Relaxed structures: amorphous SiO2/HfO2 with an oxide layer of 75% V and 25% Ga

Each slab has the added oxide between SiO2 below and HfO2 above. Learned potentials melted, quenched and relaxed it. DFT then relaxed only its middle, for up to 12 steps.

A slab (Ga2Hf24O114Si24V6), relaxed in r2SCAN:
170
Lattice="10.5 0 0 0 10.5 0 0 0 30" pbc="T T F"
O 9.705 2.914 5.446
O 0.666 5.363 5.364
O 2.442 7.147 5.733
O 4.953 0.424 5.804
O 10.183 0.298 5.873
O 7.594 1.298 5.884
O 0.193 8.203 5.97
O 2.316 9.972 5.971
Si 9.18 1.547 6.222
Si 10.303 4.247 6.179
O 4.221 5.457 6.212
Si 0.956 6.766 6.187
O 5.508 2.968 6.34
O 4.506 8.368 6.432
Si 0.749 9.684 6.436
Si 6.073 1.426 6.486
O 6.653 5.391 6.477
Si 3.874 9.891 6.507
O 9.153 5.271 6.638
Si 3.725 6.947 6.669
Si 5.353 4.503 6.857
O 0.578 3.699 7.501
Si 7.882 5.614 7.483
O 9.308 1.839 7.821
O 0.909 6.389 7.786
O 6.154 0.969 8.052
O 7.91 7.113 8.133
O 0.769 9.697 8.069
O 3.804 10.355 8.071
O 3.369 6.848 8.266
O 5.13 4.514 8.478
Si 10.492 2.656 8.596
O 7.689 4.542 8.704
Si 4.909 0.551 9.021
O 1.204 1.643 8.974
Si 2.011 6.292 8.972
Si 0.988 0.086 9.398
Si 6.316 4.749 9.564
O 4.39 1.925 9.702
O 2.244 4.835 9.705
Si 7.743 7.182 9.746
O 9.879 3.345 9.917
O 6.416 6.281 10.122
O 1.522 7.251 10.188
O 10.155 0.063 10.341
O 5.285 10.08 10.261
O 9.064 6.474 10.373
O 7.657 8.64 10.435
O 2.202 10.094 10.359
O 6.15 3.694 10.749
Si 4.941 2.66 11.041
Si 2.414 4.405 11.293
Si 10.008 3.411 11.534
O 3.675 3.466 11.61
O 1.081 3.665 11.829
Si 1.612 7.044 11.8
Si 10.021 0.423 11.927
Si 5.252 10.435 11.855
O 5.573 1.527 12.024
Si 9.211 6.256 11.973
Si 2.28 9.911 11.978
O 2.592 5.799 12.108
Si 7.758 8.82 12.061
O 9.572 1.97 12.152
O 9.118 4.633 12.174
O 0.166 6.74 12.444
O 2.17 8.38 12.457
O 8.914 9.881 12.502
O 3.756 10.332 12.475
O 1.003 0.217 12.595
O 8.124 7.313 12.639
O 6.338 9.452 12.563
O 6.473 3.45 14.169
O 3.501 4.172 14.535
O 6.347 5.987 15.04
Ga 4.897 3.268 15.123
V 7.091 4.624 15.316
O 8.858 4.988 15.266
O 9.924 0.345 15.821
Ga 2.723 5.2 15.766
O 0.985 5.79 15.794
O 7.048 0.45 15.901
O 0.326 3.255 16.24
O 3.625 6.688 16.347
O 4.644 1.89 16.418
V 10.203 4.817 16.358
V 8.494 10.13 16.381
O 6.178 3.851 16.676
O 8.659 8.637 17.147
O 2.881 3.947 17.193
O 1.9 1.417 17.384
Hf 10.327 1.656 17.418
Hf 6.732 1.849 17.392
O 8.504 2.86 17.372
V 3.536 8.014 17.398
O 2.121 8.916 17.397
V 3.277 2.367 17.517
O 4.918 8.965 17.455
O 8.534 0.486 17.933
O 9.758 5.182 17.974
O 6.286 0.508 18.905
O 0.198 0.089 19.002
O 3.879 2.363 19.106
O 10.338 2.712 19.192
O 3.485 7.649 19.169
Hf 8.906 9.228 19.247
O 6.816 2.917 19.309
Hf 8.669 3.949 19.3
O 0.038 7.991 19.303
O 4.082 4.96 19.377
O 6.809 5.325 19.352
O 7.079 8.292 19.362
O 3.463 10.301 19.422
Hf 1.726 9.279 19.501
Hf 5.25 9.369 19.552
V 5.455 4.341 20.049
O 8.636 0.267 20.621
O 8.946 5.538 20.605
O 1.702 5.513 20.712
Hf 3.381 1.327 20.838
Hf 6.921 1.406 20.764
Hf 0.054 1.474 20.775
Hf 3.424 6.439 20.828
Hf 0.103 6.646 20.815
Hf 7.123 6.825 20.766
O 1.64 0.159 21.042
O 5.28 0.24 21.165
O 8.704 2.809 21.174
O 5.237 2.872 21.229
O 1.882 8.013 21.205
O 5.26 7.961 21.153
O 8.797 8.04 21.218
O 1.781 2.623 21.256
O 5.373 5.445 21.38
O 0.021 1.637 22.894
O 3.524 1.634 22.889
O 7.022 1.638 22.889
O 0.029 6.887 22.876
O 3.524 6.886 22.887
O 7.023 6.888 22.88
O 0.029 4.162 23.078
O 3.526 4.162 23.079
O 7.027 4.165 23.077
O 0.027 9.417 23.073
O 3.528 9.413 23.086
O 7.025 9.415 23.08
Hf 1.777 3.046 23.373
Hf 5.276 3.048 23.368
Hf 8.775 3.05 23.374
Hf 1.776 8.299 23.365
Hf 5.277 8.3 23.37
Hf 8.776 8.303 23.359
Hf 0.025 0.382 24.474
Hf 3.527 0.385 24.475
Hf 7.026 0.386 24.473
Hf 0.029 5.639 24.462
Hf 3.528 5.633 24.47
Hf 7.027 5.638 24.465
O 1.776 1.679 24.849
O 5.274 1.679 24.844
O 1.771 6.931 24.84
O 5.28 6.928 24.842
O 8.777 6.933 24.83
O 8.77 1.682 24.851
O 1.779 4.488 24.895
O 5.277 4.487 24.893
O 8.778 4.493 24.892
O 1.772 9.736 24.893
O 5.279 9.737 24.901
O 8.778 9.738 24.89

A slab (Ga2Hf24O114Si24V6), relaxed in r2SCAN:
170
Lattice="10.5 0 0 0 10.5 0 0 0 30" pbc="T T F"
O 6.724 8.22 5.238
O 9.567 7.525 5.26
O 1.742 6.793 5.715
O 4.538 7.1 5.759
Si 8.147 7.855 6.028
Si 0.199 6.823 6.238
Si 5.357 8.448 6.177
O 7.968 3.675 6.408
O 10.166 5.298 6.487
Si 3.17 6.574 6.488
O 4.016 9.436 6.519
O 6.979 1.038 6.7
O 5.403 3.307 6.688
O 3.407 5.007 6.739
O 8.493 9.266 6.81
O 7.877 6.436 6.872
Si 6.842 2.643 7.036
Si 8.683 5.002 7.094
O 6.141 8.973 7.534
Si 7.304 10.127 7.521
O 0.11 7.643 7.64
Si 4.506 4.257 7.655
O 3.148 7.397 7.892
Si 3.329 9.028 7.967
O 1.824 9.548 8.217
O 6.963 2.756 8.646
O 5.345 5.358 8.568
O 3.683 3.305 8.666
O 8.854 4.557 8.667
Si 0.592 8.653 8.804
O 7.638 0.006 9.048
O 9.391 1.949 9.293
O 4.172 9.455 9.283
O 10.077 9.801 9.287
Si 8.347 3.194 9.42
Si 9.061 0.429 9.738
Si 5.296 5.802 10.105
O 0.906 7.726 10.078
O 5.221 7.374 10.223
Si 3.262 3.643 10.251
O 1.675 3.958 10.506
O 4.047 5.004 10.707
O 9.037 6.696 10.708
Si 4.508 8.717 10.665
O 6.673 5.472 10.851
O 8.143 3.333 11.016
O 9.182 0.443 11.335
Si 10.467 7.231 11.29
O 3.677 2.592 11.456
O 3.22 8.345 11.592
O 5.499 9.62 11.56
Si 7.817 6.242 11.666
Si 1.141 4.446 11.991
O 0.728 6.008 12.009
O 1.177 10.289 11.957
O 10.081 8.451 12.285
O 7.249 7.552 12.441
O 10.329 3.562 12.452
Si 8.693 3.678 12.503
Si 10.043 10.125 12.453
O 8.364 5.24 12.804
V 2.397 9.36 12.796
O 6.013 1.173 12.952
Si 3.637 3.156 13.021
O 2.428 4.276 12.988
Si 5.316 10.247 13.036
O 8.508 9.949 13.355
O 5.183 3.574 13.46
O 3.766 10.268 13.458
O 7.825 2.872 13.638
O 10.477 0.724 13.744
V 7.615 8.622 13.766
Si 6.264 2.419 13.954
O 1.743 8.534 13.975
O 3.191 2.167 14.211
O 6.06 9.305 14.184
O 8.491 7.866 14.961
O 10.266 3.189 15.248
V 10.464 1.433 15.274
O 5.979 1.868 15.461
O 0.108 5.889 15.563
Ga 2.789 2.571 15.908
O 9.28 0.515 16.124
O 1.405 1.255 16.096
Si 0.508 4.439 16.066
O 2.058 4.185 16.211
Ga 9.646 7.255 16.244
O 8.158 6.125 16.826
Hf 5.329 1.12 17.248
O 3.873 2.513 17.399
O 7.609 8.978 17.351
O 10.305 8.37 17.467
O 7.282 3.645 17.555
O 10.262 4.184 17.583
V 8.507 4.749 17.632
V 8.474 10.304 17.573
O 4.258 10.043 17.7
O 7.279 0.945 17.872
O 2.082 7.515 19.123
O 9.408 10.334 19.109
O 5.47 1.945 19.21
O 1.84 2.172 19.279
O 8.52 5.111 19.323
O 6.006 7.193 19.262
Hf 3.632 8.902 19.302
O 1.909 9.992 19.297
Hf 3.644 3.269 19.438
O 5.363 4.482 19.392
O 2.031 4.674 19.372
Hf 0.317 8.655 19.369
O 8.986 2.51 19.514
Hf 7.08 3.284 19.711
Hf 0.324 3.399 19.674
O 8.684 7.875 19.698
O 5.646 9.542 19.738
V 7.03 8.294 20.105
Hf 2.121 6.146 20.724
Hf 5.399 5.888 20.844
O 0.279 7.162 20.846
O 3.87 7.226 20.795
Hf 5.453 0.68 20.896
Hf 1.927 0.786 20.852
Hf 9.042 0.863 20.88
O 3.721 1.925 20.972
Hf 8.997 6.208 20.981
O 7.154 1.831 21.13
O 0.247 1.973 21.2
O 0.039 4.691 21.227
O 3.631 9.919 21.216
O 7.185 4.615 21.32
O 3.694 4.68 21.305
O 7.403 9.811 21.298
O 0.176 9.905 21.276
O 7.082 7.203 21.477
O 1.944 0.535 22.974
O 5.455 0.536 22.971
O 8.949 0.542 22.971
O 1.952 5.784 22.966
O 5.447 5.787 22.968
O 8.948 5.789 22.965
O 1.949 3.255 23.162
O 5.448 3.257 23.158
O 8.948 3.262 23.166
O 1.947 8.507 23.163
O 5.448 8.509 23.168
O 8.947 8.512 23.162
Hf 0.2 4.374 23.449
Hf 3.699 4.373 23.449
Hf 7.197 4.376 23.448
Hf 0.197 9.627 23.455
Hf 3.697 9.621 23.454
Hf 7.198 9.627 23.456
Hf 1.948 1.788 24.557
Hf 5.449 1.79 24.553
Hf 8.948 1.789 24.557
Hf 1.947 7.035 24.552
Hf 5.447 7.036 24.555
Hf 8.947 7.039 24.55
O 0.195 0.494 24.932
O 3.7 0.492 24.923
O 7.202 0.495 24.931
O 0.2 5.743 24.92
O 3.698 5.74 24.924
O 7.197 5.744 24.923
O 0.199 2.937 24.98
O 3.699 2.934 24.979
O 7.196 2.938 24.978
O 0.196 8.184 24.979
O 3.695 8.183 24.982
O 7.198 8.185 24.981

A slab (Ga2Hf24O114Si24V6), relaxed in r2SCAN:
170
Lattice="10.5 0 0 0 10.5 0 0 0 30" pbc="T T F"
O 8.241 4.316 5.332
O 5.349 4.508 5.464
O 0.232 5.026 5.451
O 10.277 2.437 5.853
O 2.716 5.594 5.865
O 0.695 7.567 5.921
Si 9.689 3.949 6.037
Si 6.854 4.629 6.146
O 0.072 10.287 6.1
O 8.18 1.117 6.294
Si 1.188 6.043 6.269
O 2.595 9.152 6.28
Si 3.985 4.705 6.39
O 5.634 1.477 6.513
O 3.477 3.138 6.628
Si 0.996 9.025 6.588
Si 9.772 1.103 6.652
O 6.851 6.189 6.656
O 5.046 8.304 7.093
Si 7.044 1.832 7.208
Si 4.295 1.884 7.326
O 6.988 3.467 7.298
Si 3.743 9.258 7.43
O 3.729 0.395 7.643
O 4.532 5.652 7.64
Si 5.669 6.847 7.596
O 9.613 4.097 7.665
O 0.929 5.877 7.88
O 0.747 9.041 8.199
O 9.845 1.242 8.303
O 7.288 1.22 8.704
O 4.702 2.615 8.71
Si 10.188 5.199 8.703
O 3.22 8.6 8.823
O 8.946 6.193 8.987
O 6.398 7.083 9.021
Si 8.714 1.441 9.471
Si 1.681 8.723 9.462
Si 7.672 6.529 9.889
O 0.292 4.529 10.046
Si 4.216 2.98 10.201
O 2.635 3.346 10.195
O 1.307 7.359 10.215
O 8.625 2.821 10.33
O 9.101 0.312 10.541
O 1.182 9.877 10.51
O 4.953 4.311 10.791
O 8.043 7.772 10.829
O 7.625 5.217 10.866
Si 1.52 4.147 11.055
O 4.591 1.73 11.209
Si 10.338 10.269 11.404
Si 8.161 3.815 11.529
O 2.018 5.515 11.787
Si 1.226 6.935 11.794
O 10.143 6.643 12.166
Si 8.907 7.705 12.189
O 1.081 3.166 12.259
O 6.828 3.315 12.31
Si 5.483 4.234 12.33
O 9.654 9.108 12.319
O 0.503 0.62 12.562
O 9.246 3.989 12.721
O 1.831 8.109 12.702
Si 4.405 1.755 12.839
O 5.763 5.692 12.958
O 3.141 0.873 13.199
O 4.374 3.37 13.173
O 7.808 7.469 13.351
Si 0.062 3.416 13.499
Hf 1.828 9.976 13.487
O 5.549 1.173 13.898
Si 6.665 6.537 13.999
O 10.228 2.249 14.527
O 0.87 4.508 14.499
O 2.986 6.254 14.853
O 5.618 7.392 14.902
O 3.167 8.975 14.906
O 7.518 5.529 14.96
O 1.113 10.38 15.293
V 3.884 7.485 15.361
V 5.32 1.318 15.648
Ga 0.274 1.38 16.017
O 5.221 2.949 16.101
O 7.875 2.914 16.08
V 1.628 4.562 16.077
O 3.906 0.635 16.167
O 6.595 0.668 16.638
V 7.939 5.781 16.639
O 3.246 4.47 16.706
O 0.847 3.257 16.896
Hf 2.426 9.733 16.915
O 8.448 7.386 16.969
O 9.261 0.942 17.072
O 9.175 4.804 17.111
O 0.987 5.771 17.085
O 3.569 7.709 17.064
V 7.819 1.89 17.257
O 6.552 5.286 17.528
O 1.058 8.287 17.527
O 1.206 0.736 17.624
Hf 4.95 4.064 17.762
Ga 9.846 7.978 18.066
Hf 2.373 6.64 18.442
O 6.481 2.519 18.65
Hf 0.003 4.303 18.72
O 3.383 9.943 18.666
O 8.986 2.757 18.766
O 4.312 5.861 18.804
O 9.147 9.503 18.931
O 4.031 2.695 18.996
O 9.833 6.344 19.111
Hf 10.398 0.872 19.178
O 1.865 4.821 19.403
O 6.117 10.326 19.516
V 5.288 1.282 19.764
O 0.857 2.619 19.788
O 1.984 7.696 19.959
O 6.872 7.566 20.144
Hf 7.809 3.011 20.434
O 6.816 4.878 20.421
Hf 2.759 9.452 20.439
O 1.048 10.412 20.354
Hf 2.715 3.166 20.452
Hf 5.192 6.308 20.512
Hf 7.884 9.527 20.478
Hf 8.415 6.301 20.564
O 8.805 0.973 20.761
O 3.822 1.076 20.889
O 9.334 4.409 20.863
O 6.222 1.818 21.005
O 4.075 4.571 21.083
O 4.319 8.034 21.065
O 9.178 8.09 21.112
O 2.744 2.799 22.662
O 7.994 2.792 22.663
O 2.743 6.293 22.662
O 7.993 6.296 22.662
O 2.742 9.792 22.661
O 7.992 9.795 22.663
O 0.024 2.793 22.858
O 5.272 2.793 22.86
O 0.022 6.289 22.859
O 5.272 6.295 22.857
O 0.02 9.792 22.859
O 5.273 9.794 22.859
Hf 4.16 1.043 23.143
Hf 9.409 1.044 23.145
Hf 4.158 4.544 23.145
Hf 9.409 4.541 23.145
Hf 4.158 8.045 23.144
Hf 9.408 8.041 23.144
Hf 1.496 2.793 24.248
Hf 6.746 2.793 24.249
Hf 1.496 6.29 24.249
Hf 6.744 6.294 24.247
Hf 1.495 9.791 24.246
Hf 6.746 9.793 24.25
O 2.792 1.045 24.614
O 8.043 1.046 24.62
O 2.792 4.546 24.621
O 8.04 4.544 24.617
O 2.793 8.043 24.619
O 8.044 8.044 24.621
O 0.351 1.043 24.672
O 5.6 1.043 24.674
O 0.349 4.541 24.675
O 5.599 4.545 24.672
O 0.351 8.041 24.669
O 5.601 8.046 24.671

A slab (Ga2Hf24O114Si24V6), relaxed in r2SCAN:
170
Lattice="10.5 0 0 0 10.5 0 0 0 30" pbc="T T F"
O 6.974 1.133 5.364
O 4.211 0.313 5.544
O 1.548 0.157 5.588
O 9.504 0.503 5.554
O 8.792 3.213 5.553
Si 8.408 1.641 5.952
O 10.424 8.464 6.082
Si 5.689 0.572 6.214
O 9.564 5.928 6.202
Si 0.152 10.073 6.247
Si 2.854 0.858 6.26
O 3.076 2.492 6.335
Si 8.686 4.574 6.499
O 7.142 5.053 6.48
O 6.045 9.573 6.709
Si 9.586 7.378 6.979
O 4.683 4.481 7.097
O 8.088 7.968 7.078
O 5.433 1.809 7.251
Si 4.251 2.934 7.397
Si 5.97 5.375 7.544
O 8.391 1.663 7.587
O 5.741 6.997 7.623
Si 6.633 8.383 7.621
O 2.651 0.529 7.87
O 0.504 2.255 7.925
O 0.215 10.229 7.883
O 9.149 4.119 7.993
Si 9.465 2.589 8.389
Si 1.196 0.878 8.504
O 10.138 7.206 8.512
O 3.826 2.789 8.936
O 6.43 4.784 8.98
O 6.766 9.087 9.063
O 1.834 8.285 9.71
Si 0.338 7.625 9.908
O 9.275 2.349 9.969
O 1.051 1.189 10.098
O 2.366 4.554 10.062
O 4.584 8.512 10.298
Si 3.559 3.51 10.362
Si 6.36 4.153 10.458
Si 6.188 8.535 10.492
O 6.566 2.568 10.735
O 0.392 6.223 10.708
O 9.851 8.634 10.748
Si 3.039 8.861 10.67
O 3.12 10.467 10.669
O 4.81 4.413 10.91
Si 0.044 2.154 10.962
O 6.361 7.001 11.046
Si 1.295 4.992 11.193
O 0.45 3.638 11.448
O 7.489 4.829 11.431
O 3.205 2.416 11.524
O 7.277 9.269 11.482
Si 3.57 0.866 11.939
Si 8.745 8.703 11.935
O 5.193 0.784 12.063
Si 7.28 6.257 12.139
O 2.659 8.338 12.135
Si 6.3 1.943 12.234
O 10.218 1.368 12.316
O 2.134 5.453 12.467
O 8.561 7.169 12.497
O 7.65 1.309 12.837
O 9.203 9.653 13.161
O 2.921 0.195 13.261
Si 9.083 0.763 13.264
O 5.789 3.049 13.283
O 6.629 5.916 13.64
V 3.107 8.883 13.8
O 4.664 8.651 13.854
Ga 5.216 4.543 14.03
Si 2.256 5.755 14.049
O 2.329 7.329 14.39
O 3.591 4.974 14.532
O 0.891 5.162 14.716
O 9.367 1.262 14.808
O 8.696 4.037 15.093
Ga 7.574 5.601 15.263
O 2.606 9.483 15.643
O 6.124 4.561 15.711
V 9.038 2.575 15.903
O 7.887 9.72 16.133
Hf 10.48 5.17 16.413
O 8.722 6.39 16.437
O 10.439 8.839 16.409
O 10.442 3.093 16.663
V 1.501 9.452 16.865
O 7.804 2.273 17.106
O 1.502 6.054 17.207
O 1.289 0.565 17.346
V 8.806 9.115 17.254
Hf 5.932 3.61 17.449
O 4.773 1.905 17.655
O 4.872 7.561 17.809
O 4.541 4.899 18.12
O 7.241 4.795 18.391
O 7.538 8.351 18.392
O 1.996 8.612 18.357
O 9.233 10.397 18.353
O 9.988 5.197 18.641
O 2.704 2.85 18.872
V 4.705 6.446 18.927
O 9.956 7.79 18.882
Hf 8.292 6.459 18.979
Hf 1.141 6.611 19.022
Hf 1.336 1.465 19.145
O 9.949 2.315 19.135
V 4.726 1.369 19.276
Hf 8.052 1.435 19.31
O 6.354 2.707 19.331
O 3.394 0.247 19.424
O 6.061 0.212 19.372
O 3.132 6.823 19.679
O 6.315 6.644 19.825
Hf 2.806 8.945 20.304
Hf 6.626 8.878 20.284
Hf 10.042 3.932 20.412
O 1.289 5.086 20.416
Hf 9.901 9.183 20.425
O 1.053 10.352 20.352
Hf 2.999 3.962 20.48
Hf 6.631 4.368 20.543
O 8.216 10.38 20.62
O 4.731 4.921 20.743
O 8.456 5.262 20.698
O 4.428 2.269 20.827
O 4.72 8.5 20.793
O 8.238 2.704 20.916
O 8.303 7.823 20.891
O 1.109 7.864 20.891
O 1.237 2.607 20.959
O 2.958 3.742 22.546
O 6.47 3.74 22.549
O 9.966 3.742 22.549
O 2.962 8.989 22.541
O 6.47 8.989 22.543
O 9.965 8.99 22.542
O 2.96 1.213 22.741
O 6.466 1.212 22.738
O 9.963 1.213 22.744
O 2.964 6.462 22.742
O 6.462 6.46 22.738
O 9.961 6.461 22.742
Hf 1.212 2.329 23.033
Hf 4.713 2.326 23.025
Hf 8.214 2.33 23.031
Hf 1.212 7.576 23.024
Hf 4.714 7.576 23.026
Hf 8.213 7.578 23.024
Hf 2.961 4.99 24.133
Hf 6.463 4.992 24.132
Hf 9.962 4.991 24.135
Hf 2.962 10.237 24.128
Hf 6.465 10.241 24.128
Hf 9.963 10.238 24.129
O 1.214 3.694 24.509
O 4.71 3.695 24.497
O 8.218 3.696 24.508
O 1.215 8.941 24.498
O 4.714 8.944 24.497
O 8.216 8.944 24.499
O 1.212 0.884 24.559
O 4.713 0.885 24.551
O 8.212 0.887 24.558
O 1.211 6.138 24.556
O 4.714 6.138 24.559
O 8.209 6.139 24.556

A slab (Ga2Hf24O114Si24V6), relaxed in r2SCAN:
170
Lattice="10.5 0 0 0 10.5 0 0 0 30" pbc="T T F"
O 3.003 5.303 5.465
O 2.218 7.992 5.498
O 0.328 6.162 5.698
O 0.389 10.054 5.735
O 3.007 0.001 6.028
O 3.948 2.685 6.019
Si 1.937 6.441 6.003
O 8.006 0.011 6.156
O 5.602 4.932 6.245
O 9.13 8.247 6.224
Si 4.059 4.326 6.311
Si 1.809 9.397 6.26
O 8.254 5.712 6.463
Si 9.46 9.825 6.519
Si 9.542 6.713 6.576
Si 3.913 1.186 6.737
O 5.473 0.71 6.893
Si 6.841 5.403 7.242
Si 6.946 0.243 7.399
O 2.064 6.485 7.628
O 3.537 4.511 7.791
O 1.465 8.93 7.823
O 9.767 10.467 8.009
O 6.519 6.773 8.066
O 10.076 6.903 8.102
O 3.166 1.264 8.183
O 7.048 4.171 8.298
O 6.835 9.361 8.269
O 7.665 1.368 8.351
Si 1.074 7.456 8.463
Si 9.141 1.09 9.025
Si 6.793 7.977 9.125
O 10.055 2.446 9.261
Si 3.284 4.431 9.391
O 2.111 3.296 9.511
Si 3.083 0.816 9.731
Si 6.419 4.024 9.78
O 4.837 4.409 9.945
O 3.591 9.808 9.939
O 5.459 8.075 10.036
O 1.526 0.903 10.123
O 1.022 7.455 10.07
Si 0.931 2.421 10.173
O 6.499 2.475 10.23
O 7.992 7.814 10.198
O 2.546 5.532 10.32
O 8.99 0.434 10.503
O 7.447 4.981 10.612
O 4.004 1.75 10.739
O 10.298 5.103 10.823
Si 4.781 9.263 10.879
Si 1.147 6.09 10.957
O 5.817 0.011 11.206
Si 5.55 1.629 11.24
Si 8.796 5.012 11.534
O 0.751 2.714 11.756
Si 8.036 7.757 11.837
Si 9.151 0.101 12.07
O 4.182 8.636 12.249
O 8.783 6.42 12.331
O 8.775 9.073 12.373
O 8.488 3.721 12.488
O 1.378 6.477 12.495
O 6.569 7.669 12.517
O 5.983 2.362 12.636
O 0.119 0.363 12.679
O 8.186 1.1 12.932
Si 0.759 1.794 13.111
Si 7.532 2.593 13.147
O 3.905 6.1 13.079
V 5.003 7.427 13.266
Si 2.36 5.98 13.697
O 2.198 1.555 13.818
O 2.045 4.446 14.001
O 10.377 2.535 14.268
O 6.211 5.81 14.457
O 4.84 8.111 14.748
O 6.494 10.187 14.714
O 7.474 2.725 14.777
O 2.273 6.893 15.004
Ga 0.942 3.669 15.15
O 2.897 9.674 15.238
V 2.605 0.83 15.438
Ga 7.515 1.079 15.352
O 9.998 7.003 15.926
O 3.902 1.564 16.027
V 6.299 6.149 16.055
O 7.141 7.792 16.11
V 6.429 9.328 16.197
Hf 3.216 7.989 16.337
O 1.313 0.95 16.65
O 4.732 6.466 16.677
O 7.767 0.002 16.811
O 1.044 4.035 16.836
O 7.4 5.145 16.924
O 1.21 8.881 16.925
O 4.886 9.575 16.853
V 0.092 7.534 17.284
O 1.601 6.651 17.851
Hf 0.942 10.352 18.307
O 3.367 8.39 18.41
O 9.663 8.866 18.37
O 3.295 4.805 18.539
Hf 0.904 4.827 18.563
O 9.713 6.326 18.575
O 6.478 8.864 18.637
O 9.748 0.962 18.689
O 9.626 3.809 18.745
O 2.833 0.561 18.824
O 6.276 0.86 18.798
O 6.081 3.709 18.768
Hf 7.884 4.882 18.937
O 6.092 6.087 19.049
Hf 4.639 9.979 18.99
Hf 8.056 10.202 18.986
V 4.688 4.786 19.393
O 1.293 3.32 19.907
O 1.119 8.735 20.026
Hf 2.703 7.493 20.098
Hf 6.258 2.244 20.229
Hf 9.792 2.342 20.178
Hf 9.86 7.588 20.212
Hf 2.722 1.967 20.289
Hf 6.402 7.62 20.257
O 7.947 3.401 20.435
O 4.378 3.376 20.461
O 4.594 8.628 20.517
O 8.174 8.745 20.481
O 1.073 6.163 20.57
O 8.114 6.181 20.62
O 0.983 0.949 20.701
O 4.557 0.855 20.695
O 8.059 0.922 20.662
O 4.291 6.027 20.669
O 2.782 2.044 22.34
O 6.279 2.045 22.337
O 9.78 2.046 22.337
O 2.782 7.291 22.324
O 6.285 7.295 22.323
O 9.789 7.292 22.321
O 2.785 4.762 22.523
O 6.284 4.765 22.516
O 9.784 4.764 22.521
O 2.783 10.017 22.528
O 6.282 10.018 22.532
O 9.785 10.018 22.525
Hf 1.034 0.633 22.819
Hf 4.533 0.634 22.824
Hf 8.034 0.634 22.821
Hf 1.035 5.879 22.804
Hf 4.534 5.881 22.802
Hf 8.034 5.882 22.802
Hf 2.784 3.297 23.922
Hf 6.283 3.3 23.917
Hf 9.782 3.298 23.919
Hf 2.783 8.54 23.912
Hf 6.284 8.543 23.913
Hf 9.786 8.541 23.909
O 1.029 1.999 24.294
O 4.535 2.002 24.297
O 8.031 2.004 24.293
O 1.034 4.442 24.337
O 4.535 4.446 24.338
O 8.031 4.448 24.336
O 1.033 7.243 24.28
O 4.537 7.249 24.275
O 8.036 7.249 24.275
O 1.034 9.686 24.341
O 4.53 9.689 24.346
O 8.037 9.69 24.342
